Relaxed surfaces of IrCu (P-3m1)

Miller indices refer to the conventional cell with roughly a = 2.7 Å, c = 50.5 Å. A slab's termination, or an adsorbate's site, needn't be the most stable one. Unless it was free, the lattice is the bulk crystal's, which may come from another functional.

A (0001) slab (12 Cu and 12 Ir atoms), relaxed in r2SCAN with the first 20 atoms held:
24
Lattice="2.6835 0 0 -1.3417 2.3239 0 0 0 62.8488" pbc="T T F"
Cu 0 0 11.108
Cu 1.342 0.775 13.082
Cu 0 1.549 15.055
Cu 0 0 17.028
Cu 1.342 0.775 19.002
Cu 0 1.549 20.976
Cu 0 0 22.95
Cu 1.342 0.775 24.919
Ir 0 1.549 27.05
Ir 0 0 29.265
Ir 1.342 0.775 31.494
Ir 0 1.549 33.731
Ir 0 0 35.967
Ir 1.342 0.775 38.203
Ir 0 1.549 40.437
Ir 0 0 42.672
Ir 1.342 0.775 44.908
Ir 0 1.549 47.145
Ir 0 0 49.375
Ir 1.342 0.775 51.589
Cu 1.342 0.775 7.209
Cu 0 1.549 9.14
Cu 0 1.549 53.724
Cu 0 0 55.649

A (0001) slab with H added as an adsorbate (48 Cu, 1 H and 48 Ir atoms), relaxed in r2SCAN with the first 88 atoms held:
97
Lattice="5.3669 0 0 -2.6835 4.6479 0 0 0 62.8488" pbc="T T F"
Cu 1.342 0.775 5.959
Cu 4.025 0.775 5.959
Cu 0 3.099 5.959
Cu 2.683 3.099 5.959
Cu 0 1.549 7.89
Cu 2.683 1.549 7.89
Cu -1.342 3.873 7.89
Cu 1.342 3.873 7.89
Cu 0 0 9.858
Cu 2.683 0 9.858
Cu -1.342 2.324 9.858
Cu 1.342 2.324 9.858
Cu 1.342 0.775 11.832
Cu 4.025 0.775 11.832
Cu 0 3.099 11.832
Cu 2.683 3.099 11.832
Cu 0 1.549 13.805
Cu 2.683 1.549 13.805
Cu -1.342 3.873 13.805
Cu 1.342 3.873 13.805
Cu 0 0 15.778
Cu 2.683 0 15.778
Cu -1.342 2.324 15.778
Cu 1.342 2.324 15.778
Cu 1.342 0.775 17.752
Cu 4.025 0.775 17.752
Cu 0 3.099 17.752
Cu 2.683 3.099 17.752
Cu 0 1.549 19.726
Cu 2.683 1.549 19.726
Cu -1.342 3.873 19.726
Cu 1.342 3.873 19.726
Cu 0 0 21.7
Cu 2.683 0 21.7
Cu -1.342 2.324 21.7
Cu 1.342 2.324 21.7
Cu 1.342 0.775 23.669
Cu 4.025 0.775 23.669
Cu 0 3.099 23.669
Cu 2.683 3.099 23.669
Ir 0 1.549 25.8
Ir 2.683 1.549 25.8
Ir -1.342 3.873 25.8
Ir 1.342 3.873 25.8
Ir 0 0 28.015
Ir 2.683 0 28.015
Ir -1.342 2.324 28.015
Ir 1.342 2.324 28.015
Ir 1.342 0.775 30.244
Ir 4.025 0.775 30.244
Ir 0 3.099 30.244
Ir 2.683 3.099 30.244
Ir 0 1.549 32.481
Ir 2.683 1.549 32.481
Ir -1.342 3.873 32.481
Ir 1.342 3.873 32.481
Ir 0 0 34.717
Ir 2.683 0 34.717
Ir -1.342 2.324 34.717
Ir 1.342 2.324 34.717
Ir 1.342 0.775 36.953
Ir 4.025 0.775 36.953
Ir 0 3.099 36.953
Ir 2.683 3.099 36.953
Ir 0 1.549 39.187
Ir 2.683 1.549 39.187
Ir -1.342 3.873 39.187
Ir 1.342 3.873 39.187
Ir 0 0 41.422
Ir 2.683 0 41.422
Ir -1.342 2.324 41.422
Ir 1.342 2.324 41.422
Ir 1.342 0.775 43.658
Ir 4.025 0.775 43.658
Ir 0 3.099 43.658
Ir 2.683 3.099 43.658
Ir 0 1.549 45.895
Ir 2.683 1.549 45.895
Ir -1.342 3.873 45.895
Ir 1.342 3.873 45.895
Ir 0 0 48.125
Ir 2.683 0 48.125
Ir -1.342 2.324 48.125
Ir 1.342 2.324 48.125
Ir 1.342 0.775 50.339
Ir 4.025 0.775 50.339
Ir 0 3.099 50.339
Ir 2.683 3.099 50.339
Cu 2.683 1.543 52.449
Cu -1.336 3.876 52.449
Cu 1.336 3.876 52.449
Cu 0 1.549 52.522
Cu 2.684 0 54.361
Cu 1.362 2.336 54.43
Cu 4.004 2.336 54.43
Cu 2.683 4.624 54.43
H 2.683 3.098 55.278

A (0001) slab with H added as an adsorbate (48 Cu, 1 H and 48 Ir atoms), relaxed in r2SCAN with the first 88 atoms held:
97
Lattice="5.3669 0 0 -2.6835 4.6479 0 0 0 62.8488" pbc="T T F"
Cu 0 0 5.95
Cu 2.683 0 5.95
Cu -1.342 2.324 5.95
Cu 1.342 2.324 5.95
Cu 0 1.549 7.875
Cu 2.683 1.549 7.875
Cu -1.342 3.873 7.875
Cu 1.342 3.873 7.875
Ir 1.342 0.775 10.01
Ir 4.025 0.775 10.01
Ir 0 3.099 10.01
Ir 2.683 3.099 10.01
Ir 0 0 12.224
Ir 2.683 0 12.224
Ir -1.342 2.324 12.224
Ir 1.342 2.324 12.224
Ir 0 1.549 14.454
Ir 2.683 1.549 14.454
Ir -1.342 3.873 14.454
Ir 1.342 3.873 14.454
Ir 1.342 0.775 16.691
Ir 4.025 0.775 16.691
Ir 0 3.099 16.691
Ir 2.683 3.099 16.691
Ir 0 0 18.926
Ir 2.683 0 18.926
Ir -1.342 2.324 18.926
Ir 1.342 2.324 18.926
Ir 0 1.549 21.162
Ir 2.683 1.549 21.162
Ir -1.342 3.873 21.162
Ir 1.342 3.873 21.162
Ir 1.342 0.775 23.396
Ir 4.025 0.775 23.396
Ir 0 3.099 23.396
Ir 2.683 3.099 23.396
Ir 0 0 25.632
Ir 2.683 0 25.632
Ir -1.342 2.324 25.632
Ir 1.342 2.324 25.632
Ir 0 1.549 27.867
Ir 2.683 1.549 27.867
Ir -1.342 3.873 27.867
Ir 1.342 3.873 27.867
Ir 1.342 0.775 30.105
Ir 4.025 0.775 30.105
Ir 0 3.099 30.105
Ir 2.683 3.099 30.105
Ir 0 0 32.334
Ir 2.683 0 32.334
Ir -1.342 2.324 32.334
Ir 1.342 2.324 32.334
Ir 0 1.549 34.549
Ir 2.683 1.549 34.549
Ir -1.342 3.873 34.549
Ir 1.342 3.873 34.549
Cu 1.342 0.775 36.68
Cu 4.025 0.775 36.68
Cu 0 3.099 36.68
Cu 2.683 3.099 36.68
Cu 0 0 38.648
Cu 2.683 0 38.648
Cu -1.342 2.324 38.648
Cu 1.342 2.324 38.648
Cu 0 1.549 40.623
Cu 2.683 1.549 40.623
Cu -1.342 3.873 40.623
Cu 1.342 3.873 40.623
Cu 1.342 0.775 42.597
Cu 4.025 0.775 42.597
Cu 0 3.099 42.597
Cu 2.683 3.099 42.597
Cu 0 0 44.57
Cu 2.683 0 44.57
Cu -1.342 2.324 44.57
Cu 1.342 2.324 44.57
Cu 0 1.549 46.544
Cu 2.683 1.549 46.544
Cu -1.342 3.873 46.544
Cu 1.342 3.873 46.544
Cu 1.342 0.775 48.517
Cu 4.025 0.775 48.517
Cu 0 3.099 48.517
Cu 2.683 3.099 48.517
Cu 0 0 50.491
Cu 2.683 0 50.491
Cu -1.342 2.324 50.491
Cu 1.342 2.324 50.491
Cu 2.683 1.559 52.437
Cu -1.35 3.869 52.437
Cu 1.35 3.869 52.437
Cu 0 1.549 52.514
Cu 1.352 0.768 54.422
Cu 4.014 0.768 54.422
Cu 0 3.111 54.422
Cu 2.683 3.099 54.358
H 2.683 0 55.218

A (0001) slab with H added as an adsorbate (48 Cu, 1 H and 48 Ir atoms), relaxed in r2SCAN with the first 88 atoms held:
97
Lattice="5.3669 0 0 -2.6835 4.6479 0 0 0 62.8488" pbc="T T F"
Cu 1.342 0.775 5.959
Cu 4.025 0.775 5.959
Cu 0 3.099 5.959
Cu 2.683 3.099 5.959
Cu 0 1.549 7.89
Cu 2.683 1.549 7.89
Cu -1.342 3.873 7.89
Cu 1.342 3.873 7.89
Cu 0 0 9.858
Cu 2.683 0 9.858
Cu -1.342 2.324 9.858
Cu 1.342 2.324 9.858
Cu 1.342 0.775 11.832
Cu 4.025 0.775 11.832
Cu 0 3.099 11.832
Cu 2.683 3.099 11.832
Cu 0 1.549 13.805
Cu 2.683 1.549 13.805
Cu -1.342 3.873 13.805
Cu 1.342 3.873 13.805
Cu 0 0 15.778
Cu 2.683 0 15.778
Cu -1.342 2.324 15.778
Cu 1.342 2.324 15.778
Cu 1.342 0.775 17.752
Cu 4.025 0.775 17.752
Cu 0 3.099 17.752
Cu 2.683 3.099 17.752
Cu 0 1.549 19.726
Cu 2.683 1.549 19.726
Cu -1.342 3.873 19.726
Cu 1.342 3.873 19.726
Cu 0 0 21.7
Cu 2.683 0 21.7
Cu -1.342 2.324 21.7
Cu 1.342 2.324 21.7
Cu 1.342 0.775 23.669
Cu 4.025 0.775 23.669
Cu 0 3.099 23.669
Cu 2.683 3.099 23.669
Ir 0 1.549 25.8
Ir 2.683 1.549 25.8
Ir -1.342 3.873 25.8
Ir 1.342 3.873 25.8
Ir 0 0 28.015
Ir 2.683 0 28.015
Ir -1.342 2.324 28.015
Ir 1.342 2.324 28.015
Ir 1.342 0.775 30.244
Ir 4.025 0.775 30.244
Ir 0 3.099 30.244
Ir 2.683 3.099 30.244
Ir 0 1.549 32.481
Ir 2.683 1.549 32.481
Ir -1.342 3.873 32.481
Ir 1.342 3.873 32.481
Ir 0 0 34.717
Ir 2.683 0 34.717
Ir -1.342 2.324 34.717
Ir 1.342 2.324 34.717
Ir 1.342 0.775 36.953
Ir 4.025 0.775 36.953
Ir 0 3.099 36.953
Ir 2.683 3.099 36.953
Ir 0 1.549 39.187
Ir 2.683 1.549 39.187
Ir -1.342 3.873 39.187
Ir 1.342 3.873 39.187
Ir 0 0 41.422
Ir 2.683 0 41.422
Ir -1.342 2.324 41.422
Ir 1.342 2.324 41.422
Ir 1.342 0.775 43.658
Ir 4.025 0.775 43.658
Ir 0 3.099 43.658
Ir 2.683 3.099 43.658
Ir 0 1.549 45.895
Ir 2.683 1.549 45.895
Ir -1.342 3.873 45.895
Ir 1.342 3.873 45.895
Ir 0 0 48.125
Ir 2.683 0 48.125
Ir -1.342 2.324 48.125
Ir 1.342 2.324 48.125
Ir 1.342 0.775 50.339
Ir 4.025 0.775 50.339
Ir 0 3.099 50.339
Ir 2.683 3.099 50.339
Cu 0 1.549 52.422
Cu 2.683 1.566 52.482
Cu -1.356 3.865 52.482
Cu 1.356 3.865 52.482
Cu 0 0.039 54.427
Cu 2.683 0 54.373
Cu -1.308 2.305 54.427
Cu 1.308 2.305 54.427
H 0 1.549 55.302

A (0001) slab with H added as an adsorbate (48 Cu, 1 H and 48 Ir atoms), relaxed in r2SCAN with the first 88 atoms held:
97
Lattice="5.3669 0 0 -2.6835 4.6479 0 0 0 62.8488" pbc="T T F"
Cu 1.342 0.775 5.959
Cu 4.025 0.775 5.959
Cu 0 3.099 5.959
Cu 2.683 3.099 5.959
Cu 0 1.549 7.89
Cu 2.683 1.549 7.89
Cu -1.342 3.873 7.89
Cu 1.342 3.873 7.89
Cu 0 0 9.858
Cu 2.683 0 9.858
Cu -1.342 2.324 9.858
Cu 1.342 2.324 9.858
Cu 1.342 0.775 11.832
Cu 4.025 0.775 11.832
Cu 0 3.099 11.832
Cu 2.683 3.099 11.832
Cu 0 1.549 13.805
Cu 2.683 1.549 13.805
Cu -1.342 3.873 13.805
Cu 1.342 3.873 13.805
Cu 0 0 15.778
Cu 2.683 0 15.778
Cu -1.342 2.324 15.778
Cu 1.342 2.324 15.778
Cu 1.342 0.775 17.752
Cu 4.025 0.775 17.752
Cu 0 3.099 17.752
Cu 2.683 3.099 17.752
Cu 0 1.549 19.726
Cu 2.683 1.549 19.726
Cu -1.342 3.873 19.726
Cu 1.342 3.873 19.726
Cu 0 0 21.7
Cu 2.683 0 21.7
Cu -1.342 2.324 21.7
Cu 1.342 2.324 21.7
Cu 1.342 0.775 23.669
Cu 4.025 0.775 23.669
Cu 0 3.099 23.669
Cu 2.683 3.099 23.669
Ir 0 1.549 25.8
Ir 2.683 1.549 25.8
Ir -1.342 3.873 25.8
Ir 1.342 3.873 25.8
Ir 0 0 28.015
Ir 2.683 0 28.015
Ir -1.342 2.324 28.015
Ir 1.342 2.324 28.015
Ir 1.342 0.775 30.244
Ir 4.025 0.775 30.244
Ir 0 3.099 30.244
Ir 2.683 3.099 30.244
Ir 0 1.549 32.481
Ir 2.683 1.549 32.481
Ir -1.342 3.873 32.481
Ir 1.342 3.873 32.481
Ir 0 0 34.717
Ir 2.683 0 34.717
Ir -1.342 2.324 34.717
Ir 1.342 2.324 34.717
Ir 1.342 0.775 36.953
Ir 4.025 0.775 36.953
Ir 0 3.099 36.953
Ir 2.683 3.099 36.953
Ir 0 1.549 39.187
Ir 2.683 1.549 39.187
Ir -1.342 3.873 39.187
Ir 1.342 3.873 39.187
Ir 0 0 41.422
Ir 2.683 0 41.422
Ir -1.342 2.324 41.422
Ir 1.342 2.324 41.422
Ir 1.342 0.775 43.658
Ir 4.025 0.775 43.658
Ir 0 3.099 43.658
Ir 2.683 3.099 43.658
Ir 0 1.549 45.895
Ir 2.683 1.549 45.895
Ir -1.342 3.873 45.895
Ir 1.342 3.873 45.895
Ir 0 0 48.125
Ir 2.683 0 48.125
Ir -1.342 2.324 48.125
Ir 1.342 2.324 48.125
Ir 1.342 0.775 50.339
Ir 4.025 0.775 50.339
Ir 0 3.099 50.339
Ir 2.683 3.099 50.339
Cu 0 1.536 52.465
Cu 2.683 1.549 52.474
Cu -1.353 3.88 52.465
Cu 1.353 3.88 52.465
Cu -1.337 2.327 54.396
Cu 1.337 2.327 54.396
Cu 0 4.642 54.396
Cu 0 0 54.452
H 0 0 55.957

A (0001) slab with CO added as an adsorbate (1 C, 48 Cu, 48 Ir and 1 O atoms), relaxed in r2SCAN with the first 88 atoms held:
98
Lattice="5.3669 0 0 -2.6835 4.6479 0 0 0 62.8488" pbc="T T F"
Cu 0 0 5.95
Cu 2.683 0 5.95
Cu -1.342 2.324 5.95
Cu 1.342 2.324 5.95
Cu 0 1.549 7.875
Cu 2.683 1.549 7.875
Cu -1.342 3.873 7.875
Cu 1.342 3.873 7.875
Ir 1.342 0.775 10.01
Ir 4.025 0.775 10.01
Ir 0 3.099 10.01
Ir 2.683 3.099 10.01
Ir 0 0 12.224
Ir 2.683 0 12.224
Ir -1.342 2.324 12.224
Ir 1.342 2.324 12.224
Ir 0 1.549 14.454
Ir 2.683 1.549 14.454
Ir -1.342 3.873 14.454
Ir 1.342 3.873 14.454
Ir 1.342 0.775 16.691
Ir 4.025 0.775 16.691
Ir 0 3.099 16.691
Ir 2.683 3.099 16.691
Ir 0 0 18.926
Ir 2.683 0 18.926
Ir -1.342 2.324 18.926
Ir 1.342 2.324 18.926
Ir 0 1.549 21.162
Ir 2.683 1.549 21.162
Ir -1.342 3.873 21.162
Ir 1.342 3.873 21.162
Ir 1.342 0.775 23.396
Ir 4.025 0.775 23.396
Ir 0 3.099 23.396
Ir 2.683 3.099 23.396
Ir 0 0 25.632
Ir 2.683 0 25.632
Ir -1.342 2.324 25.632
Ir 1.342 2.324 25.632
Ir 0 1.549 27.867
Ir 2.683 1.549 27.867
Ir -1.342 3.873 27.867
Ir 1.342 3.873 27.867
Ir 1.342 0.775 30.105
Ir 4.025 0.775 30.105
Ir 0 3.099 30.105
Ir 2.683 3.099 30.105
Ir 0 0 32.334
Ir 2.683 0 32.334
Ir -1.342 2.324 32.334
Ir 1.342 2.324 32.334
Ir 0 1.549 34.549
Ir 2.683 1.549 34.549
Ir -1.342 3.873 34.549
Ir 1.342 3.873 34.549
Cu 1.342 0.775 36.68
Cu 4.025 0.775 36.68
Cu 0 3.099 36.68
Cu 2.683 3.099 36.68
Cu 0 0 38.648
Cu 2.683 0 38.648
Cu -1.342 2.324 38.648
Cu 1.342 2.324 38.648
Cu 0 1.549 40.623
Cu 2.683 1.549 40.623
Cu -1.342 3.873 40.623
Cu 1.342 3.873 40.623
Cu 1.342 0.775 42.597
Cu 4.025 0.775 42.597
Cu 0 3.099 42.597
Cu 2.683 3.099 42.597
Cu 0 0 44.57
Cu 2.683 0 44.57
Cu -1.342 2.324 44.57
Cu 1.342 2.324 44.57
Cu 0 1.549 46.544
Cu 2.683 1.549 46.544
Cu -1.342 3.873 46.544
Cu 1.342 3.873 46.544
Cu 1.342 0.775 48.517
Cu 4.025 0.775 48.517
Cu 0 3.099 48.517
Cu 2.683 3.099 48.517
Cu 0 0 50.491
Cu 2.683 0 50.491
Cu -1.342 2.324 50.491
Cu 1.342 2.324 50.491
Cu 2.684 1.548 52.434
Cu -1.338 3.875 52.436
Cu 1.342 3.873 52.433
Cu 0.001 1.549 52.51
Cu 2.689 3.099 54.348
Cu 1.345 0.774 54.446
Cu 4.028 0.774 54.445
Cu 0.002 3.098 54.445
C 2.702 0 55.776
O 0.007 4.644 56.943

A (0001) slab with CO added as an adsorbate (1 C, 48 Cu, 48 Ir and 1 O atoms), relaxed in r2SCAN with the first 88 atoms held:
98
Lattice="5.3669 0 0 -2.6835 4.6479 0 0 0 62.8488" pbc="T T F"
Cu 0 0 5.95
Cu 2.683 0 5.95
Cu -1.342 2.324 5.95
Cu 1.342 2.324 5.95
Cu 0 1.549 7.875
Cu 2.683 1.549 7.875
Cu -1.342 3.873 7.875
Cu 1.342 3.873 7.875
Ir 1.342 0.775 10.01
Ir 4.025 0.775 10.01
Ir 0 3.099 10.01
Ir 2.683 3.099 10.01
Ir 0 0 12.224
Ir 2.683 0 12.224
Ir -1.342 2.324 12.224
Ir 1.342 2.324 12.224
Ir 0 1.549 14.454
Ir 2.683 1.549 14.454
Ir -1.342 3.873 14.454
Ir 1.342 3.873 14.454
Ir 1.342 0.775 16.691
Ir 4.025 0.775 16.691
Ir 0 3.099 16.691
Ir 2.683 3.099 16.691
Ir 0 0 18.926
Ir 2.683 0 18.926
Ir -1.342 2.324 18.926
Ir 1.342 2.324 18.926
Ir 0 1.549 21.162
Ir 2.683 1.549 21.162
Ir -1.342 3.873 21.162
Ir 1.342 3.873 21.162
Ir 1.342 0.775 23.396
Ir 4.025 0.775 23.396
Ir 0 3.099 23.396
Ir 2.683 3.099 23.396
Ir 0 0 25.632
Ir 2.683 0 25.632
Ir -1.342 2.324 25.632
Ir 1.342 2.324 25.632
Ir 0 1.549 27.867
Ir 2.683 1.549 27.867
Ir -1.342 3.873 27.867
Ir 1.342 3.873 27.867
Ir 1.342 0.775 30.105
Ir 4.025 0.775 30.105
Ir 0 3.099 30.105
Ir 2.683 3.099 30.105
Ir 0 0 32.334
Ir 2.683 0 32.334
Ir -1.342 2.324 32.334
Ir 1.342 2.324 32.334
Ir 0 1.549 34.549
Ir 2.683 1.549 34.549
Ir -1.342 3.873 34.549
Ir 1.342 3.873 34.549
Cu 1.342 0.775 36.68
Cu 4.025 0.775 36.68
Cu 0 3.099 36.68
Cu 2.683 3.099 36.68
Cu 0 0 38.648
Cu 2.683 0 38.648
Cu -1.342 2.324 38.648
Cu 1.342 2.324 38.648
Cu 0 1.549 40.623
Cu 2.683 1.549 40.623
Cu -1.342 3.873 40.623
Cu 1.342 3.873 40.623
Cu 1.342 0.775 42.597
Cu 4.025 0.775 42.597
Cu 0 3.099 42.597
Cu 2.683 3.099 42.597
Cu 0 0 44.57
Cu 2.683 0 44.57
Cu -1.342 2.324 44.57
Cu 1.342 2.324 44.57
Cu 0 1.549 46.544
Cu 2.683 1.549 46.544
Cu -1.342 3.873 46.544
Cu 1.342 3.873 46.544
Cu 1.342 0.775 48.517
Cu 4.025 0.775 48.517
Cu 0 3.099 48.517
Cu 2.683 3.099 48.517
Cu 0 0 50.491
Cu 2.683 0 50.491
Cu -1.342 2.324 50.491
Cu 1.342 2.324 50.491
Cu 0 1.549 52.403
Cu 2.683 1.535 52.47
Cu -1.327 3.88 52.471
Cu 1.327 3.88 52.471
Cu 1.341 0.772 54.438
Cu 4.026 0.772 54.438
Cu 0 3.095 54.438
Cu 2.683 3.099 54.367
C 0 1.561 55.767
O 0 1.547 56.934

A (0001) slab with CO added as an adsorbate (1 C, 48 Cu, 48 Ir and 1 O atoms), relaxed in r2SCAN with the first 88 atoms held:
98
Lattice="5.3669 0 0 -2.6835 4.6479 0 0 0 62.8488" pbc="T T F"
Cu 1.342 0.775 5.959
Cu 4.025 0.775 5.959
Cu 0 3.099 5.959
Cu 2.683 3.099 5.959
Cu 0 1.549 7.89
Cu 2.683 1.549 7.89
Cu -1.342 3.873 7.89
Cu 1.342 3.873 7.89
Cu 0 0 9.858
Cu 2.683 0 9.858
Cu -1.342 2.324 9.858
Cu 1.342 2.324 9.858
Cu 1.342 0.775 11.832
Cu 4.025 0.775 11.832
Cu 0 3.099 11.832
Cu 2.683 3.099 11.832
Cu 0 1.549 13.805
Cu 2.683 1.549 13.805
Cu -1.342 3.873 13.805
Cu 1.342 3.873 13.805
Cu 0 0 15.778
Cu 2.683 0 15.778
Cu -1.342 2.324 15.778
Cu 1.342 2.324 15.778
Cu 1.342 0.775 17.752
Cu 4.025 0.775 17.752
Cu 0 3.099 17.752
Cu 2.683 3.099 17.752
Cu 0 1.549 19.726
Cu 2.683 1.549 19.726
Cu -1.342 3.873 19.726
Cu 1.342 3.873 19.726
Cu 0 0 21.7
Cu 2.683 0 21.7
Cu -1.342 2.324 21.7
Cu 1.342 2.324 21.7
Cu 1.342 0.775 23.669
Cu 4.025 0.775 23.669
Cu 0 3.099 23.669
Cu 2.683 3.099 23.669
Ir 0 1.549 25.8
Ir 2.683 1.549 25.8
Ir -1.342 3.873 25.8
Ir 1.342 3.873 25.8
Ir 0 0 28.015
Ir 2.683 0 28.015
Ir -1.342 2.324 28.015
Ir 1.342 2.324 28.015
Ir 1.342 0.775 30.244
Ir 4.025 0.775 30.244
Ir 0 3.099 30.244
Ir 2.683 3.099 30.244
Ir 0 1.549 32.481
Ir 2.683 1.549 32.481
Ir -1.342 3.873 32.481
Ir 1.342 3.873 32.481
Ir 0 0 34.717
Ir 2.683 0 34.717
Ir -1.342 2.324 34.717
Ir 1.342 2.324 34.717
Ir 1.342 0.775 36.953
Ir 4.025 0.775 36.953
Ir 0 3.099 36.953
Ir 2.683 3.099 36.953
Ir 0 1.549 39.187
Ir 2.683 1.549 39.187
Ir -1.342 3.873 39.187
Ir 1.342 3.873 39.187
Ir 0 0 41.422
Ir 2.683 0 41.422
Ir -1.342 2.324 41.422
Ir 1.342 2.324 41.422
Ir 1.342 0.775 43.658
Ir 4.025 0.775 43.658
Ir 0 3.099 43.658
Ir 2.683 3.099 43.658
Ir 0 1.549 45.895
Ir 2.683 1.549 45.895
Ir -1.342 3.873 45.895
Ir 1.342 3.873 45.895
Ir 0 0 48.125
Ir 2.683 0 48.125
Ir -1.342 2.324 48.125
Ir 1.342 2.324 48.125
Ir 1.342 0.775 50.339
Ir 4.025 0.775 50.339
Ir 0 3.099 50.339
Ir 2.683 3.099 50.339
Cu 2.684 1.548 52.524
Cu 0 1.558 52.455
Cu -1.337 3.871 52.453
Cu 1.335 3.87 52.454
Cu 5.365 0.003 54.354
Cu -1.332 2.332 54.459
Cu 1.331 2.331 54.458
Cu -0.002 4.634 54.459
C -0.012 3.113 55.818
O -0.007 3.103 56.984

A (0001) slab with CO added as an adsorbate (1 C, 48 Cu, 48 Ir and 1 O atoms), relaxed in r2SCAN with the first 88 atoms held:
98
Lattice="5.3669 0 0 -2.6835 4.6479 0 0 0 62.8488" pbc="T T F"
Cu 1.342 0.775 5.959
Cu 4.025 0.775 5.959
Cu 0 3.099 5.959
Cu 2.683 3.099 5.959
Cu 0 1.549 7.89
Cu 2.683 1.549 7.89
Cu -1.342 3.873 7.89
Cu 1.342 3.873 7.89
Cu 0 0 9.858
Cu 2.683 0 9.858
Cu -1.342 2.324 9.858
Cu 1.342 2.324 9.858
Cu 1.342 0.775 11.832
Cu 4.025 0.775 11.832
Cu 0 3.099 11.832
Cu 2.683 3.099 11.832
Cu 0 1.549 13.805
Cu 2.683 1.549 13.805
Cu -1.342 3.873 13.805
Cu 1.342 3.873 13.805
Cu 0 0 15.778
Cu 2.683 0 15.778
Cu -1.342 2.324 15.778
Cu 1.342 2.324 15.778
Cu 1.342 0.775 17.752
Cu 4.025 0.775 17.752
Cu 0 3.099 17.752
Cu 2.683 3.099 17.752
Cu 0 1.549 19.726
Cu 2.683 1.549 19.726
Cu -1.342 3.873 19.726
Cu 1.342 3.873 19.726
Cu 0 0 21.7
Cu 2.683 0 21.7
Cu -1.342 2.324 21.7
Cu 1.342 2.324 21.7
Cu 1.342 0.775 23.669
Cu 4.025 0.775 23.669
Cu 0 3.099 23.669
Cu 2.683 3.099 23.669
Ir 0 1.549 25.8
Ir 2.683 1.549 25.8
Ir -1.342 3.873 25.8
Ir 1.342 3.873 25.8
Ir 0 0 28.015
Ir 2.683 0 28.015
Ir -1.342 2.324 28.015
Ir 1.342 2.324 28.015
Ir 1.342 0.775 30.244
Ir 4.025 0.775 30.244
Ir 0 3.099 30.244
Ir 2.683 3.099 30.244
Ir 0 1.549 32.481
Ir 2.683 1.549 32.481
Ir -1.342 3.873 32.481
Ir 1.342 3.873 32.481
Ir 0 0 34.717
Ir 2.683 0 34.717
Ir -1.342 2.324 34.717
Ir 1.342 2.324 34.717
Ir 1.342 0.775 36.953
Ir 4.025 0.775 36.953
Ir 0 3.099 36.953
Ir 2.683 3.099 36.953
Ir 0 1.549 39.187
Ir 2.683 1.549 39.187
Ir -1.342 3.873 39.187
Ir 1.342 3.873 39.187
Ir 0 0 41.422
Ir 2.683 0 41.422
Ir -1.342 2.324 41.422
Ir 1.342 2.324 41.422
Ir 1.342 0.775 43.658
Ir 4.025 0.775 43.658
Ir 0 3.099 43.658
Ir 2.683 3.099 43.658
Ir 0 1.549 45.895
Ir 2.683 1.549 45.895
Ir -1.342 3.873 45.895
Ir 1.342 3.873 45.895
Ir 0 0 48.125
Ir 2.683 0 48.125
Ir -1.342 2.324 48.125
Ir 1.342 2.324 48.125
Ir 1.342 0.775 50.339
Ir 4.025 0.775 50.339
Ir 0 3.099 50.339
Ir 2.683 3.099 50.339
Cu 0.024 1.564 52.47
Cu 2.652 1.566 52.474
Cu 1.34 3.839 52.473
Cu -1.341 3.873 52.464
Cu 2.685 0.002 54.364
Cu 4.018 2.322 54.363
Cu 2.68 4.643 54.363
Cu 1.335 2.321 54.509
C 1.196 2.271 56.336
O 1.087 2.23 57.471
